Relaxed structures: In0.1875Al0.125Ga0.6875As0.625P0.375/GaAs0.3125P0.6875 on GaAs(001)

Each layer is strained to the substrate's lattice, and an alloy is one quasirandom cell.

A superlattice of the two layers (Al2As26Ga41In5P22), relaxed in r2SCAN:
96
Lattice="7.9917 0 0 0 7.9917 0 0 0 33.0589" pbc="T T T"
Ga 4.017 0.021 0.688
Ga 0.001 4.004 0.727
In 3.996 3.954 0.685
Ga 7.968 7.978 0.741
P 5.982 7.914 2.038
As 2.007 0.024 2.135
As 1.918 3.976 2.209
As 6.078 4.081 2.178
Ga 1.995 6.007 3.539
Ga 6.001 6.082 3.535
In 6.005 1.918 3.578
Ga 1.983 1.99 3.616
As 3.987 6.005 4.939
As 0.016 6.027 4.957
As 0.081 1.991 5.112
As 3.913 1.999 5.093
Al 4.018 4.052 6.417
Ga 7.983 4.053 6.426
Ga 3.92 7.946 6.418
Ga 0.082 7.957 6.432
P 5.994 4.116 7.731
As 6.002 7.898 7.705
As 2.012 4.018 7.84
P 1.994 7.969 7.814
Al 2.023 1.929 9.175
In 5.976 2.034 9.161
Ga 6.011 5.984 9.188
Ga 1.991 6.059 9.198
P 0.015 6.006 10.539
P 3.992 6.086 10.464
P 3.902 1.88 10.577
As 0.094 1.988 10.659
In 3.934 4.022 11.904
Ga 0.053 4.081 11.934
Ga 4.009 7.937 11.932
Ga 7.968 7.907 11.974
As 6.078 4.102 13.32
P 5.981 7.882 13.267
As 2 7.953 13.381
As 1.906 4.02 13.494
In 6.01 1.948 14.726
Ga 1.972 1.963 14.809
Ga 6.001 6.044 14.755
Ga 1.981 6.018 14.868
As 3.925 2 16.247
As 4.021 5.997 16.2
As 7.957 6.016 16.244
As 0.062 1.981 16.294
Ga 3.995 4.008 17.635
Ga 4.023 7.983 17.614
Ga 7.989 4.001 17.659
Ga 7.954 7.989 17.671
P 5.971 0.011 18.963
P 2.008 4.005 18.97
P 5.98 3.986 18.961
As 2.011 7.981 19.001
Ga 2.047 2.049 20.332
Ga 5.945 1.994 20.292
Ga 2.003 5.94 20.33
Ga 5.983 5.999 20.253
P 4.01 2 21.675
As 7.978 1.999 21.665
As 4.016 5.991 21.688
As 7.968 5.992 21.678
Ga 3.999 0.046 23.048
Ga 4.051 3.948 23.022
Ga 7.988 0.005 23.079
Ga 7.934 3.991 23.059
P 2.004 0.008 24.377
P 5.987 0.009 24.38
As 2.006 3.989 24.374
P 5.982 3.985 24.382
Ga 2 1.956 25.731
Ga 5.99 2.003 25.691
Ga 2.006 6.035 25.721
Ga 5.983 5.986 25.679
P 4.01 1.997 27.015
P 7.976 2.004 27
P 4.009 5.991 27.017
P 7.977 5.984 27
Ga 4.053 -0.001 28.303
Ga 7.934 0.006 28.271
Ga 3.998 3.991 28.334
Ga 7.99 3.985 28.335
As 1.981 0.01 29.606
P 6.01 0.002 29.636
P 2.002 3.976 29.656
P 5.991 3.985 29.654
Ga 1.983 5.969 30.944
Ga 6.013 5.999 30.937
Ga 2.022 2.008 31.013
Ga 5.973 1.981 30.971
P 4.013 1.898 32.303
As 3.993 6.074 32.285
As 7.978 1.996 32.398
As 0.009 5.99 32.371
